Relaxed surfaces of Au4V9Ru3 (P4mm)

Miller indices refer to the conventional cell with roughly a = 4.2 Å, c = 13.3 Å. A slab's termination, or an adsorbate's site, needn't be the most stable one. Unless it was free, the lattice is the bulk crystal's, which may come from another functional.

A (001) slab (8 Au, 6 Ru and 18 V atoms, net moment 0.4 μB), relaxed in r2SCAN with the first 20 atoms held:
32
Lattice="4.2813 0 0 0 4.2813 0 0 0 37.8038" pbc="T T F"
Ru 0 0 11.861
Ru 2.141 2.141 11.874
V 2.141 0 13.349
V 0 2.141 13.349
V 0 0 14.809
Ru 2.141 2.141 14.819
V 2.141 0 16.232
V 0 2.141 16.232
Au 0 0 17.898
Au 2.141 2.141 17.92
Au 2.141 0 19.884
Au 0 2.141 19.884
V 0 0 21.541
V 2.141 2.141 21.547
V 2.141 0 22.947
V 0 2.141 22.947
Ru 0 0 24.465
Ru 2.141 2.141 24.478
V 2.141 0 25.953
V 0 2.141 25.953
Au 2.141 0 7.21
Au 0 2.141 7.21
V 0 0 8.924
V 2.141 2.141 8.93
V 2.141 0 10.356
V 0 2.141 10.356
V 0 0 27.414
Ru 2.141 2.141 27.402
V 2.141 0 28.872
V 0 2.141 28.872
Au 0 0 30.571
Au 2.141 2.141 30.645
